Relaxed crystal structures

NbSeF9 (R3), relaxed in r2SCAN+rVV10:
{"group": "R3", "cell": {"a": 12.515, "c": 14.31}, "sites": [["Nb", "3a", 0, 0, 0], ["Nb", "9b", 0.0275, 0.6297, 0.0375], ["Se", "3a", 0, 0, 0.5333], ["Se", "9b", 0.0858, 0.388, 0.8589], ["F", "9b", 0.0189, 0.8846, 0.9319], ["F", "9b", 0.0212, 0.7446, 0.1168], ["F", "9b", 0.0262, 0.8564, 0.4462], ["F", "9b", 0.0466, 0.7592, 0.6234], ["F", "9b", 0.0487, 0.48, 0.4561], ["F", "9b", 0.0567, 0.3743, 0.5987], ["F", "9b", 0.0548, 0.5192, 0.9563], ["F", "9b", 0.0792, 0.3624, 0.1258], ["F", "9b", 0.1215, 0.0181, 0.5986], ["F", "9b", 0.1299, 0.0139, 0.0842], ["F", "9b", 0.1568, 0.763, 0.9641], ["F", "9b", 0.1747, 0.7596, 0.4389]]}

TlNbF6 (R-3), relaxed in r2SCAN+rVV10:
{"group": "R-3", "cell": {"a": 7.49, "c": 7.61}, "sites": [["Nb", "3a", 0, 0, 0], ["Tl", "3b", 0, 0, 0.5], ["F", "18f", 0.1746, 0.2263, 0.1478]]}

NbKrF7 (P21/c), relaxed in r2SCAN+rVV10:
{"group": "P2_1/c", "cell": {"a": 4.888, "b": 10.338, "c": 11.691, "beta": 103.75}, "sites": [["Nb", "4e", 1.0716, 0.2444, 0.0206], ["Kr", "4e", 0.7355, 0.4453, 0.2137], ["F", "4e", 0.9622, 0.425, 0.0922], ["F", "4e", 0.1688, 0.0924, 0.9581], ["F", "4e", 0.824, 0.3012, 0.8812], ["F", "4e", 0.7648, 0.184, 0.0759], ["F", "4e", 0.3454, 0.357, 0.9877], ["F", "4e", 0.2877, 0.227, 0.1767], ["F", "4e", 0.5338, 0.4621, 0.3259]]}

NbXeF7 (P21/c), relaxed in r2SCAN+rVV10:
{"group": "P2_1/c", "cell": {"a": 4.899, "b": 10.342, "c": 12.554, "beta": 105.01}, "sites": [["Nb", "4e", 0.0701, 0.2454, 0.0187], ["Xe", "4e", 0.7565, 0.448, 0.2153], ["F", "4e", 0.9604, 0.4233, 0.0859], ["F", "4e", 0.1704, 0.0952, 0.96], ["F", "4e", 0.8194, 0.3041, 0.8876], ["F", "4e", 0.7667, 0.1812, 0.0684], ["F", "4e", 0.3466, 0.3563, 0.9892], ["F", "4e", 0.2894, 0.2284, 0.1661], ["F", "4e", 0.5712, 0.4637, 0.3341]]}

Nb4KrF22 (P-1), relaxed in r2SCAN+rVV10:
{"group": "P-1", "cell": {"a": 8.481, "b": 10.496, "c": 4.841, "alpha": 80.63, "beta": 74.87, "gamma": 78.31}, "sites": [["Nb", "2i", 0.2783, 0.8765, 0.2577], ["Nb", "2i", 0.1347, 0.245, 0.8517], ["Kr", "1e", 0.5, 0.5, 0], ["F", "2i", 0.1961, 0.0558, 0.0467], ["F", "2i", 0.0655, 0.8277, 0.1909], ["F", "2i", 0.4598, 0.9394, 0.2818], ["F", "2i", 0.3265, 0.7088, 0.427], ["F", "2i", 0.32, 0.2868, 0.9209], ["F", "2i", 1.0514, 0.4052, 0.6884], ["F", "2i", 0.1334, 0.9424, 0.5802], ["F", "2i", 0.3658, 0.8304, 0.8841], ["F", "2i", 1.0014, 0.2738, 0.2166], ["F", "2i", 0.2454, 0.1713, 0.515], ["F", "2i", 0.3768, 0.4297, 0.359]]}

Nb4KrF22 (P1), relaxed in r2SCAN+rVV10:
{"group": "P1", "cell": {"a": 5.083, "b": 8.623, "c": 9.2, "alpha": 94.42, "beta": 99.36, "gamma": 96.92}, "sites": [["Nb", "1a", 0, 0, 0], ["Nb", "1a", 0.0041, 0.5409, 0.6261], ["Nb", "1a", 0.2272, 0.0988, 0.6024], ["Nb", "1a", 0.7793, 0.4452, 0.0288], ["Kr", "1a", 0.5467, 0.7463, 0.3489], ["F", "1a", 0.117, 0.0552, 0.8053], ["F", "1a", 0.1232, 0.3094, 0.6547], ["F", "1a", 0.1278, 0.8118, 0.975], ["F", "1a", 0.147, 0.5068, 0.1017], ["F", "1a", 0.2271, 0.5162, 0.4874], ["F", "1a", 0.2447, 0.835, 0.2796], ["F", "1a", 0.2995, 0.8922, 0.588], ["F", "1a", 0.3025, 0.1507, 0.4232], ["F", "1a", 0.314, 0.5989, 0.7666], ["F", "1a", 0.3328, 0.1081, 0.0906], ["F", "1a", 0.4452, 0.3513, 0.9282], ["F", "1a", 0.5631, 0.1722, 0.7134], ["F", "1a", 0.6627, 0.9401, 0.8832], ["F", "1a", 0.6895, 0.6458, 0.0494], ["F", "1a", 0.6934, 0.4063, 0.5478], ["F", "1a", 0.7095, 0.3943, 0.2106], ["F", "1a", 0.8593, 0.0348, 0.5299], ["F", "1a", 0.8616, 0.7193, 0.6817], ["F", "1a", 0.8644, 0.9824, 0.173], ["F", "1a", 0.8725, 0.4735, 0.8258], ["F", "1a", 0.8753, 0.6515, 0.4193], ["F", "1a", 0.8928, 0.2247, 0.9983]]}

Nb2KrF12 (C2/m), relaxed in r2SCAN+rVV10:
{"group": "C2/m", "cell": {"a": 11.033, "b": 20.859, "c": 4.854, "beta": 124.24}, "sites": [["Nb", "4i", 0.7337, 0, -0.0045], ["Nb", "4g", 0, 0.1406, 0], ["Kr", "4h", 0, 0.3129, 0.5], ["F", "8j", 0.8739, 0.0659, -0.0074], ["F", "8j", 0.6233, 0.0671, -0.0205], ["F", "8j", 0.8769, 0.1974, 0.0135], ["F", "4i", 0.8715, 0, 0.4518], ["F", "4i", 0.6465, 0, 0.5336], ["F", "8j", 0.1145, 0.1273, 0.4582], ["F", "8j", 0.875, 0.3123, 0.6523]]}

Nb2KrF12 (P-1), relaxed in r2SCAN+rVV10:
{"group": "P-1", "cell": {"a": 4.867, "b": 9.25, "c": 11.062, "alpha": 68.15, "beta": 80.01, "gamma": 85.15}, "sites": [["Nb", "2i", 0.0868, 0.1562, 0.2112], ["Nb", "2i", 0.2842, 0.2495, 0.5237], ["Kr", "2i", 0.2658, 0.6752, 0.1523], ["F", "2i", 0.0027, 0.5158, 0.2475], ["F", "2i", 0.0308, 0.9147, 0.9049], ["F", "2i", 0.0828, 0.6729, 0.4605], ["F", "2i", 0.0935, 0.0391, 0.6401], ["F", "2i", 0.1727, 0.1984, 0.3721], ["F", "2i", 0.2534, 0.7445, 0.7578], ["F", "2i", 0.2568, 0.3369, 0.0962], ["F", "2i", 0.3455, 0.2651, 0.6769], ["F", "2i", 0.4073, 0.8773, 0.4932], ["F", "2i", 0.408, 0.0318, 0.233], ["F", "2i", 0.4398, 0.4317, 0.4064], ["F", "2i", 0.4745, 0.1652, 0.9425]]}

Nb4KrF22 (P-1), relaxed in r2SCAN+rVV10:
{"group": "P-1", "cell": {"a": 9, "b": 9.861, "c": 4.951, "alpha": 77.15, "beta": 82.25, "gamma": 95.94}, "sites": [["Nb", "2i", 0.2756, 0.0131, 0.2539], ["Nb", "2i", 0.0274, 0.3024, 0.8512], ["Kr", "1h", 0.5, 0.5, 0.5], ["F", "2i", 0.1561, 0.1603, 0.0447], ["F", "2i", 0.0992, 0.8763, 0.1786], ["F", "2i", 0.4152, 0.1507, 0.2976], ["F", "2i", 0.3509, 0.8552, 0.4152], ["F", "2i", 0.1461, 0.455, 0.9028], ["F", "2i", 0.8886, 0.3974, 0.6743], ["F", "2i", 0.1353, 0.015, 0.5626], ["F", "2i", 0.3581, 0.0103, 0.8873], ["F", "2i", 0.9188, 0.2648, 0.2138], ["F", "2i", 0.1573, 0.2949, 0.5295], ["F", "2i", 0.4378, 0.3518, 0.8267]]}

NbOF3 (Imm2), relaxed in r2SCAN:
{"group": "Imm2", "cell": {"a": 4.058, "b": 8.239, "c": 3.99}, "sites": [["Nb", "2a", 0, 0, 0], ["O", "2a", 0, 0, 0.437], ["F", "2b", 0, 0.5, 0.4442], ["F", "4d", 0, 0.2242, 0.9138]]}

Nb4XeF22 (P1), relaxed in r2SCAN+rVV10:
{"group": "P1", "cell": {"a": 5.137, "b": 8.633, "c": 9.557, "alpha": 95.38, "beta": 99.75, "gamma": 96.61}, "sites": [["Nb", "1a", 0, 0, 0], ["Nb", "1a", 0.0022, 0.531, 0.6331], ["Nb", "1a", 0.2227, 0.09, 0.6168], ["Nb", "1a", 0.7782, 0.4456, 0.0189], ["Xe", "1a", 0.5402, 0.7321, 0.3507], ["F", "1a", 0.1249, 0.0502, 0.8138], ["F", "1a", 0.1215, 0.3012, 0.6681], ["F", "1a", 0.1302, 0.8122, 0.9776], ["F", "1a", 0.1442, 0.5073, 0.0854], ["F", "1a", 0.238, 0.5015, 0.5089], ["F", "1a", 0.2183, 0.8182, 0.2729], ["F", "1a", 0.2917, 0.8826, 0.5996], ["F", "1a", 0.2892, 0.1351, 0.4417], ["F", "1a", 0.2994, 0.5919, 0.7763], ["F", "1a", 0.3268, 0.1098, 0.0924], ["F", "1a", 0.4455, 0.344, 0.9303], ["F", "1a", 0.5593, 0.1667, 0.7193], ["F", "1a", 0.6699, 0.9384, 0.882], ["F", "1a", 0.6868, 0.646, 0.035], ["F", "1a", 0.702, 0.3923, 0.55], ["F", "1a", 0.7228, 0.408, 0.1993], ["F", "1a", 0.8566, 0.0276, 0.5493], ["F", "1a", 0.8541, 0.7086, 0.6861], ["F", "1a", 0.8585, 0.9855, 0.1635], ["F", "1a", 0.8559, 0.4651, 0.8212], ["F", "1a", 0.8884, 0.6396, 0.4372], ["F", "1a", 0.8928, 0.2241, 0.9946]]}

NbXeF7 (P-1), relaxed in r2SCAN+rVV10:
{"group": "P-1", "cell": {"a": 4.922, "b": 10.089, "c": 12.134, "alpha": 89.45, "beta": 84.47, "gamma": 84.53}, "sites": [["Nb", "2i", 0.0134, 0.2395, 0.4779], ["Nb", "2i", 0.058, 0.7172, 0.9356], ["Xe", "2i", 0.392, 0.4058, 0.7027], ["Xe", "2i", 0.4316, 0.9953, 0.1884], ["F", "2i", 0.0694, 0.9005, 0.6049], ["F", "2i", 0.1036, 0.3982, 0.583], ["F", "2i", 0.1129, 0.0816, 0.0948], ["F", "2i", 0.1471, 0.8168, 0.3838], ["F", "2i", 0.1532, 0.262, 0.9265], ["F", "2i", 0.1921, 0.3354, 0.3642], ["F", "2i", 0.2243, 0.7407, 0.7912], ["F", "2i", 0.2289, 0.5489, 0.9537], ["F", "2i", 0.2557, 0.3248, 0.1266], ["F", "2i", 0.2702, 0.0855, 0.733], ["F", "2i", 0.3007, 0.6409, 0.5343], ["F", "2i", 0.3118, 0.8195, 0.9937], ["F", "2i", 0.3371, 0.5965, 0.1902], ["F", "2i", 0.3561, 0.1618, 0.5126]]}

NbXeF7 (P21/c), relaxed in r2SCAN+rVV10:
{"group": "P2_1/n", "cell": {"a": 7.751, "b": 11.777, "c": 6.761, "beta": 85.04}, "sites": [["Nb", "4e", 0.258, 0.0344, 0.7856], ["Xe", "4e", 0.261, 0.2249, 0.3147], ["F", "4e", 0.1953, 0.0805, 0.5021], ["F", "4e", 0.3221, 0.3505, 0.1386], ["F", "4e", 0.405, 0.9239, 0.6627], ["F", "4e", 0.4324, 0.1448, 0.7314], ["F", "4e", 0.1137, 0.1566, 0.8773], ["F", "4e", 0.0645, 0.9401, 0.7752], ["F", "4e", 0.312, 0.9946, 1.0393]]}
